Relaxed structures from a DFT study of N2 adsorbed on Si-terminated CoSi2(111) precovered with 16.1 Si per nm²

They can include metastable forms and reference structures, such as a clean host or a free molecule. Learned potentials proposed many of the starting structures, and made any amorphous part.

A slab (Co36N2Si90), relaxed in rev-vdW-DF2 with the first 54 atoms held:
128
Lattice="11.3475 0 0 -5.6737 9.8272 0 0 0 30" pbc="T T F"
Si 0 2.184 6
Si 3.783 2.184 6
Si 7.565 2.184 6
Si -1.891 5.46 6
Si 1.891 5.46 6
Si 5.674 5.46 6
Si -3.782 8.735 6
Si 0 8.735 6
Si 3.783 8.735 6
Co 1.891 1.092 6.772
Co 5.674 1.092 6.772
Co 9.456 1.092 6.772
Co 0 4.368 6.772
Co 3.783 4.368 6.772
Co 7.565 4.368 6.772
Co -1.891 7.643 6.772
Co 1.891 7.643 6.772
Co 5.674 7.643 6.772
Si 0 0 7.544
Si 3.783 0 7.544
Si 7.565 0 7.544
Si -1.891 3.276 7.544
Si 1.891 3.276 7.544
Si 5.674 3.276 7.544
Si -3.783 6.552 7.544
Si 0 6.552 7.544
Si 3.783 6.552 7.544
Si 1.891 1.092 9.088
Si 5.674 1.092 9.088
Si 9.456 1.092 9.088
Si 0 4.368 9.088
Si 3.783 4.368 9.088
Si 7.565 4.368 9.088
Si -1.891 7.643 9.088
Si 1.891 7.643 9.088
Si 5.674 7.643 9.088
Co 0 0 9.861
Co 3.783 0 9.861
Co 7.565 0 9.861
Co -1.891 3.276 9.861
Co 1.891 3.276 9.861
Co 5.674 3.276 9.861
Co -3.783 6.552 9.861
Co 0 6.552 9.861
Co 3.783 6.552 9.861
Si 0 2.184 10.633
Si 3.783 2.184 10.633
Si 7.565 2.184 10.633
Si -1.891 5.46 10.633
Si 1.891 5.46 10.633
Si 5.674 5.46 10.633
Si -3.782 8.735 10.633
Si 0 8.735 10.633
Si 3.783 8.735 10.633
Si -1.856 3.255 12.184
Si 1.927 3.255 12.184
Si 5.709 3.256 12.184
Si -3.747 6.531 12.184
Si 0.035 6.531 12.184
Si 3.818 6.531 12.184
Si -5.638 9.807 12.184
Si -1.856 9.807 12.184
Si 1.927 9.807 12.184
Co 0.03 2.167 12.947
Co 3.812 2.167 12.947
Co 7.595 2.167 12.948
Co -1.862 5.442 12.948
Co 1.921 5.442 12.947
Co 5.704 5.442 12.948
Co -3.753 8.718 12.947
Co 0.03 8.718 12.946
Co 3.812 8.718 12.947
Si 1.914 1.079 13.71
Si 5.697 1.079 13.709
Si 9.479 1.079 13.709
Si 0.023 4.354 13.709
Si 3.805 4.354 13.709
Si 7.588 4.354 13.711
Si -1.868 7.63 13.709
Si 1.914 7.63 13.709
Si 5.697 7.63 13.709
Si 0.03 2.167 15.25
Si 3.812 2.167 15.25
Si 1.921 5.442 15.249
Si -3.753 8.718 15.25
Si 0.03 8.718 15.249
Si 3.812 8.718 15.249
Si 7.595 2.167 15.251
Si -1.861 5.442 15.251
Si 5.704 5.442 15.251
Co 1.919 1.076 16.05
Co 5.702 1.075 16.048
Co 9.484 1.075 16.049
Co 0.028 4.351 16.049
Co 3.81 4.352 16.05
Co -1.863 7.628 16.048
Co 1.919 7.627 16.05
Co 5.701 7.628 16.05
Co 7.593 4.351 16.052
Si -1.866 3.261 16.778
Si 1.916 3.261 16.777
Si 5.698 3.261 16.777
Si -3.757 6.538 16.777
Si 0.025 6.537 16.777
Si 3.807 6.537 16.777
Si -5.649 9.813 16.777
Si -1.867 9.813 16.776
Si 1.916 9.813 16.777
Si 1.921 1.074 18.375
Si 5.704 1.072 18.372
Si 9.486 1.072 18.374
Si 0.032 4.351 18.374
Si 3.811 4.351 18.374
Si 7.595 4.35 18.378
Si -1.859 7.627 18.372
Si 1.921 7.626 18.375
Si 5.702 7.627 18.374
Si -1.858 3.256 19.405
Si 1.921 3.259 19.412
Si 5.699 3.256 19.404
Si -3.753 6.539 19.404
Si 0.029 6.535 19.411
Si 3.812 6.535 19.412
Si -5.644 9.81 19.412
Si -1.861 9.81 19.411
Si 1.92 9.81 19.411
N 7.113 4.622 22.686
N 8.045 4.077 22.903

A slab (Co36N2Si90), relaxed in rev-vdW-DF2 with the first 54 atoms held:
128
Lattice="11.3475 0 0 -5.6737 9.8272 0 0 0 30" pbc="T T F"
Si 0 2.184 6
Si 3.783 2.184 6
Si 7.565 2.184 6
Si -1.891 5.46 6
Si 1.891 5.46 6
Si 5.674 5.46 6
Si -3.782 8.735 6
Si 0 8.735 6
Si 3.783 8.735 6
Co 1.891 1.092 6.772
Co 5.674 1.092 6.772
Co 9.456 1.092 6.772
Co 0 4.368 6.772
Co 3.783 4.368 6.772
Co 7.565 4.368 6.772
Co -1.891 7.643 6.772
Co 1.891 7.643 6.772
Co 5.674 7.643 6.772
Si 0 0 7.544
Si 3.783 0 7.544
Si 7.565 0 7.544
Si -1.891 3.276 7.544
Si 1.891 3.276 7.544
Si 5.674 3.276 7.544
Si -3.783 6.552 7.544
Si 0 6.552 7.544
Si 3.783 6.552 7.544
Si 1.891 1.092 9.088
Si 5.674 1.092 9.088
Si 9.456 1.092 9.088
Si 0 4.368 9.088
Si 3.783 4.368 9.088
Si 7.565 4.368 9.088
Si -1.891 7.643 9.088
Si 1.891 7.643 9.088
Si 5.674 7.643 9.088
Co 0 0 9.861
Co 3.783 0 9.861
Co 7.565 0 9.861
Co -1.891 3.276 9.861
Co 1.891 3.276 9.861
Co 5.674 3.276 9.861
Co -3.783 6.552 9.861
Co 0 6.552 9.861
Co 3.783 6.552 9.861
Si 0 2.184 10.633
Si 3.783 2.184 10.633
Si 7.565 2.184 10.633
Si -1.891 5.46 10.633
Si 1.891 5.46 10.633
Si 5.674 5.46 10.633
Si -3.782 8.735 10.633
Si 0 8.735 10.633
Si 3.783 8.735 10.633
Si -1.857 3.256 12.184
Si 1.926 3.256 12.184
Si 5.709 3.256 12.184
Si -3.748 6.531 12.184
Si 0.034 6.531 12.184
Si 3.818 6.531 12.184
Si -5.639 9.807 12.184
Si -1.856 9.807 12.184
Si 1.926 9.807 12.184
Co 0.029 2.167 12.947
Co 3.811 2.167 12.947
Co 7.594 2.167 12.948
Co -1.863 5.443 12.948
Co 1.92 5.443 12.946
Co 5.703 5.443 12.948
Co -3.753 8.719 12.947
Co 0.029 8.718 12.947
Co 3.811 8.718 12.947
Si 1.914 1.079 13.71
Si 5.696 1.079 13.709
Si 9.479 1.079 13.709
Si 0.022 4.355 13.709
Si 3.805 4.355 13.709
Si 7.587 4.355 13.71
Si -1.869 7.63 13.709
Si 1.914 7.63 13.709
Si 5.696 7.63 13.709
Si 0.029 2.167 15.249
Si 3.812 2.167 15.25
Si 1.92 5.443 15.249
Si -3.753 8.718 15.25
Si 0.029 8.718 15.249
Si 3.811 8.718 15.249
Si 7.594 2.167 15.251
Si -1.862 5.443 15.251
Si 5.703 5.443 15.251
Co 5.7 1.076 16.05
Co 9.483 1.076 16.049
Co 0.028 4.352 16.048
Co 3.809 4.352 16.048
Co -1.864 7.628 16.05
Co 5.7 7.628 16.049
Co 1.918 1.076 16.05
Co 7.592 4.352 16.052
Co 1.918 7.628 16.05
Si -1.867 3.262 16.777
Si 1.915 3.262 16.776
Si 5.697 3.262 16.777
Si -3.759 6.538 16.778
Si 0.024 6.538 16.777
Si 3.806 6.538 16.777
Si -5.65 9.813 16.777
Si -1.868 9.813 16.777
Si 1.915 9.813 16.778
Si 1.921 1.075 18.375
Si 5.703 1.072 18.374
Si 9.486 1.072 18.374
Si 0.032 4.352 18.372
Si 3.81 4.352 18.372
Si 7.594 4.35 18.377
Si -1.86 7.627 18.374
Si 1.921 7.626 18.375
Si 5.701 7.627 18.374
Si -1.858 3.257 19.403
Si 1.92 3.259 19.411
Si 5.698 3.257 19.404
Si -3.754 6.538 19.406
Si 0.029 6.534 19.412
Si 3.811 6.534 19.412
Si -5.645 9.81 19.412
Si -1.863 9.81 19.412
Si 1.92 9.81 19.412
N 7.604 3.763 22.686
N 7.631 4.842 22.906

A slab (Co36N2Si90), relaxed in rev-vdW-DF2 with the first 54 atoms held:
128
Lattice="11.3475 0 0 -5.6737 9.8272 0 0 0 30" pbc="T T F"
Si 0 2.184 6
Si 3.783 2.184 6
Si 7.565 2.184 6
Si -1.891 5.46 6
Si 1.891 5.46 6
Si 5.674 5.46 6
Si -3.782 8.735 6
Si 0 8.735 6
Si 3.783 8.735 6
Co 1.891 1.092 6.772
Co 5.674 1.092 6.772
Co 9.456 1.092 6.772
Co 0 4.368 6.772
Co 3.783 4.368 6.772
Co 7.565 4.368 6.772
Co -1.891 7.643 6.772
Co 1.891 7.643 6.772
Co 5.674 7.643 6.772
Si 0 0 7.544
Si 3.783 0 7.544
Si 7.565 0 7.544
Si -1.891 3.276 7.544
Si 1.891 3.276 7.544
Si 5.674 3.276 7.544
Si -3.783 6.552 7.544
Si 0 6.552 7.544
Si 3.783 6.552 7.544
Si 1.891 1.092 9.088
Si 5.674 1.092 9.088
Si 9.456 1.092 9.088
Si 0 4.368 9.088
Si 3.783 4.368 9.088
Si 7.565 4.368 9.088
Si -1.891 7.643 9.088
Si 1.891 7.643 9.088
Si 5.674 7.643 9.088
Co 0 0 9.861
Co 3.783 0 9.861
Co 7.565 0 9.861
Co -1.891 3.276 9.861
Co 1.891 3.276 9.861
Co 5.674 3.276 9.861
Co -3.783 6.552 9.861
Co 0 6.552 9.861
Co 3.783 6.552 9.861
Si 0 2.184 10.633
Si 3.783 2.184 10.633
Si 7.565 2.184 10.633
Si -1.891 5.46 10.633
Si 1.891 5.46 10.633
Si 5.674 5.46 10.633
Si -3.782 8.735 10.633
Si 0 8.735 10.633
Si 3.783 8.735 10.633
Si -1.857 3.256 12.184
Si 1.926 3.256 12.184
Si 5.708 3.256 12.183
Si -3.748 6.531 12.183
Si 0.035 6.531 12.184
Si 3.817 6.531 12.183
Si -5.639 9.807 12.184
Si -1.857 9.807 12.184
Si 1.926 9.807 12.184
Co 0.029 2.167 12.947
Co 3.811 2.167 12.947
Co 7.594 2.167 12.947
Co -1.862 5.443 12.947
Co 1.92 5.443 12.947
Co 5.703 5.443 12.949
Co -3.754 8.719 12.947
Co 0.029 8.719 12.946
Co 3.812 8.719 12.947
Si 1.913 1.079 13.71
Si 5.696 1.079 13.709
Si 9.479 1.079 13.71
Si 0.022 4.355 13.71
Si 3.805 4.355 13.709
Si 7.587 4.355 13.709
Si -1.869 7.631 13.709
Si 1.913 7.631 13.709
Si 5.696 7.631 13.71
Si 0.028 2.168 15.25
Si 3.81 2.168 15.249
Si 7.593 2.168 15.25
Si -1.864 5.444 15.249
Si 1.919 5.444 15.25
Si -3.755 8.719 15.25
Si 0.028 8.72 15.248
Si 3.81 8.719 15.25
Si 5.701 5.444 15.251
Co 1.917 1.077 16.05
Co 5.699 1.077 16.049
Co 9.482 1.077 16.05
Co 0.026 4.353 16.05
Co 3.808 4.352 16.049
Co 7.591 4.352 16.049
Co -1.865 7.629 16.048
Co 1.916 7.629 16.048
Co 5.699 7.629 16.051
Si -1.869 3.263 16.777
Si 1.913 3.263 16.777
Si 5.696 3.262 16.776
Si -3.759 6.539 16.776
Si 0.022 6.538 16.776
Si 3.804 6.539 16.776
Si -5.651 9.815 16.778
Si -1.869 9.814 16.776
Si 1.914 9.814 16.776
Si 1.919 1.076 18.374
Si 5.701 1.074 18.372
Si 9.483 1.076 18.374
Si 0.027 4.352 18.374
Si 3.809 4.351 18.374
Si 7.593 4.351 18.374
Si -1.861 7.629 18.372
Si 1.915 7.629 18.372
Si 5.701 7.629 18.376
Si -1.864 3.26 19.411
Si 1.917 3.26 19.411
Si 5.7 3.258 19.405
Si -3.752 6.538 19.403
Si 0.026 6.536 19.411
Si 3.805 6.538 19.402
Si -5.647 9.813 19.412
Si -1.865 9.812 19.411
Si 1.917 9.812 19.411
N 5.701 6.036 22.692
N 5.714 4.978 22.997

A slab (Co36N2Si90), relaxed in rev-vdW-DF2 with the first 54 atoms held:
128
Lattice="11.3475 0 0 -5.6737 9.8272 0 0 0 30" pbc="T T F"
Si 0 2.184 6
Si 3.783 2.184 6
Si 7.565 2.184 6
Si -1.891 5.46 6
Si 1.891 5.46 6
Si 5.674 5.46 6
Si -3.782 8.735 6
Si 0 8.735 6
Si 3.783 8.735 6
Co 1.891 1.092 6.772
Co 5.674 1.092 6.772
Co 9.456 1.092 6.772
Co 0 4.368 6.772
Co 3.783 4.368 6.772
Co 7.565 4.368 6.772
Co -1.891 7.643 6.772
Co 1.891 7.643 6.772
Co 5.674 7.643 6.772
Si 0 0 7.544
Si 3.783 0 7.544
Si 7.565 0 7.544
Si -1.891 3.276 7.544
Si 1.891 3.276 7.544
Si 5.674 3.276 7.544
Si -3.783 6.552 7.544
Si 0 6.552 7.544
Si 3.783 6.552 7.544
Si 1.891 1.092 9.088
Si 5.674 1.092 9.088
Si 9.456 1.092 9.088
Si 0 4.368 9.088
Si 3.783 4.368 9.088
Si 7.565 4.368 9.088
Si -1.891 7.643 9.088
Si 1.891 7.643 9.088
Si 5.674 7.643 9.088
Co 0 0 9.861
Co 3.783 0 9.861
Co 7.565 0 9.861
Co -1.891 3.276 9.861
Co 1.891 3.276 9.861
Co 5.674 3.276 9.861
Co -3.783 6.552 9.861
Co 0 6.552 9.861
Co 3.783 6.552 9.861
Si 0 2.184 10.633
Si 3.783 2.184 10.633
Si 7.565 2.184 10.633
Si -1.891 5.46 10.633
Si 1.891 5.46 10.633
Si 5.674 5.46 10.633
Si -3.782 8.735 10.633
Si 0 8.735 10.633
Si 3.783 8.735 10.633
Si -1.856 3.255 12.184
Si 1.927 3.255 12.184
Si 5.709 3.256 12.184
Si -3.747 6.531 12.184
Si 0.035 6.531 12.184
Si 3.818 6.531 12.184
Si -5.639 9.807 12.184
Si -1.856 9.807 12.184
Si 1.927 9.807 12.184
Co 0.029 2.167 12.947
Co 3.812 2.167 12.946
Co 7.595 2.167 12.947
Co -1.862 5.442 12.947
Co 1.921 5.442 12.947
Co 5.703 5.443 12.947
Co -3.753 8.718 12.947
Co 0.029 8.718 12.947
Co 3.812 8.718 12.948
Si 1.914 1.079 13.709
Si 5.697 1.079 13.709
Si 9.479 1.079 13.709
Si 0.023 4.354 13.71
Si 3.805 4.354 13.709
Si 7.588 4.355 13.71
Si -1.868 7.63 13.71
Si 1.914 7.63 13.709
Si 5.696 7.63 13.71
Si 0.03 2.167 15.25
Si 3.812 2.167 15.248
Si 7.595 2.167 15.25
Si -1.862 5.442 15.25
Si 1.921 5.442 15.25
Si 0.029 8.718 15.25
Si 5.703 5.443 15.25
Si -3.753 8.718 15.25
Si 3.812 8.718 15.251
Co 1.92 1.076 16.048
Co 5.701 1.076 16.049
Co 9.484 1.077 16.05
Co 3.81 4.351 16.048
Co 1.918 7.627 16.05
Co 0.027 4.352 16.05
Co 7.593 4.352 16.05
Co -1.864 7.627 16.05
Co 5.702 7.627 16.051
Si -1.867 3.262 16.778
Si 1.915 3.262 16.776
Si 5.698 3.262 16.777
Si -3.758 6.537 16.779
Si 0.024 6.537 16.778
Si 3.806 6.537 16.776
Si -5.649 9.814 16.776
Si -1.867 9.813 16.777
Si 1.915 9.813 16.776
Si 1.924 1.076 18.372
Si 5.702 1.076 18.373
Si 9.486 1.076 18.374
Si 3.812 4.347 18.372
Si 0.03 4.35 18.375
Si 7.595 4.351 18.375
Si -1.861 7.626 18.375
Si 1.92 7.626 18.374
Si 5.705 7.625 18.376
Si -1.862 3.259 19.412
Si 1.921 3.259 19.411
Si 5.703 3.259 19.411
Si -3.753 6.534 19.413
Si 0.029 6.534 19.412
Si 3.811 6.531 19.403
Si -5.641 9.813 19.403
Si -1.862 9.811 19.411
Si 1.918 9.812 19.406
N 4.36 8.404 22.692
N 3.448 8.928 23.017

A slab (Co36N2Si90), relaxed in rev-vdW-DF2 with the first 54 atoms held:
128
Lattice="11.3475 0 0 -5.6737 9.8272 0 0 0 30" pbc="T T F"
Si 0 2.184 6
Si 3.783 2.184 6
Si 7.565 2.184 6
Si -1.891 5.46 6
Si 1.891 5.46 6
Si 5.674 5.46 6
Si -3.782 8.735 6
Si 0 8.735 6
Si 3.783 8.735 6
Co 1.891 1.092 6.772
Co 5.674 1.092 6.772
Co 9.456 1.092 6.772
Co 0 4.368 6.772
Co 3.783 4.368 6.772
Co 7.565 4.368 6.772
Co -1.891 7.643 6.772
Co 1.891 7.643 6.772
Co 5.674 7.643 6.772
Si 0 0 7.544
Si 3.783 0 7.544
Si 7.565 0 7.544
Si -1.891 3.276 7.544
Si 1.891 3.276 7.544
Si 5.674 3.276 7.544
Si -3.783 6.552 7.544
Si 0 6.552 7.544
Si 3.783 6.552 7.544
Si 1.891 1.092 9.088
Si 5.674 1.092 9.088
Si 9.456 1.092 9.088
Si 0 4.368 9.088
Si 3.783 4.368 9.088
Si 7.565 4.368 9.088
Si -1.891 7.643 9.088
Si 1.891 7.643 9.088
Si 5.674 7.643 9.088
Co 0 0 9.861
Co 3.783 0 9.861
Co 7.565 0 9.861
Co -1.891 3.276 9.861
Co 1.891 3.276 9.861
Co 5.674 3.276 9.861
Co -3.783 6.552 9.861
Co 0 6.552 9.861
Co 3.783 6.552 9.861
Si 0 2.184 10.633
Si 3.783 2.184 10.633
Si 7.565 2.184 10.633
Si -1.891 5.46 10.633
Si 1.891 5.46 10.633
Si 5.674 5.46 10.633
Si -3.782 8.735 10.633
Si 0 8.735 10.633
Si 3.783 8.735 10.633
Si -1.856 3.255 12.184
Si 1.927 3.255 12.184
Si 5.709 3.256 12.184
Si -3.747 6.531 12.184
Si 0.035 6.531 12.184
Si 3.818 6.531 12.184
Si -5.638 9.807 12.184
Si -1.856 9.807 12.184
Si 1.927 9.807 12.184
Co 0.03 2.167 12.947
Co 3.812 2.167 12.947
Co 7.595 2.167 12.947
Co -1.862 5.442 12.947
Co 1.921 5.442 12.947
Co 5.703 5.442 12.948
Co -3.753 8.718 12.947
Co 0.03 8.718 12.946
Co 3.812 8.718 12.947
Si 1.914 1.079 13.71
Si 5.697 1.079 13.709
Si 9.479 1.079 13.71
Si 0.023 4.354 13.71
Si 3.805 4.354 13.709
Si 7.588 4.354 13.71
Si -1.868 7.63 13.709
Si 1.914 7.63 13.709
Si 5.697 7.63 13.709
Si 0.03 2.167 15.25
Si 3.812 2.167 15.25
Si 1.921 5.442 15.25
Si -3.753 8.718 15.25
Si 0.03 8.718 15.248
Si 3.812 8.718 15.25
Si 7.595 2.167 15.25
Si -1.862 5.442 15.25
Si 5.704 5.442 15.251
Co 5.701 1.075 16.049
Co 3.809 4.351 16.05
Co -1.863 7.628 16.048
Co 1.919 7.628 16.049
Co 5.701 7.628 16.05
Co 1.919 1.076 16.05
Co 9.484 1.076 16.05
Co 0.028 4.351 16.05
Co 7.593 4.351 16.051
Si -1.867 3.261 16.779
Si 1.915 3.261 16.778
Si 5.698 3.261 16.776
Si -3.758 6.538 16.776
Si 0.024 6.537 16.777
Si 3.807 6.537 16.776
Si -5.649 9.813 16.778
Si -1.867 9.813 16.776
Si 1.916 9.813 16.777
Si 1.921 1.075 18.375
Si 5.704 1.071 18.372
Si 9.486 1.075 18.375
Si 7.596 4.35 18.376
Si 0.03 4.35 18.375
Si 3.811 4.35 18.374
Si -1.858 7.628 18.372
Si 1.919 7.627 18.373
Si 5.703 7.627 18.374
Si -1.861 3.259 19.413
Si 1.92 3.259 19.412
Si 5.702 3.255 19.403
Si -3.75 6.537 19.403
Si 0.029 6.535 19.411
Si 3.809 6.536 19.406
Si -5.644 9.811 19.412
Si -1.862 9.81 19.411
Si 1.92 9.81 19.411
N 6.265 5.12 22.696
N 5.355 5.646 23.021
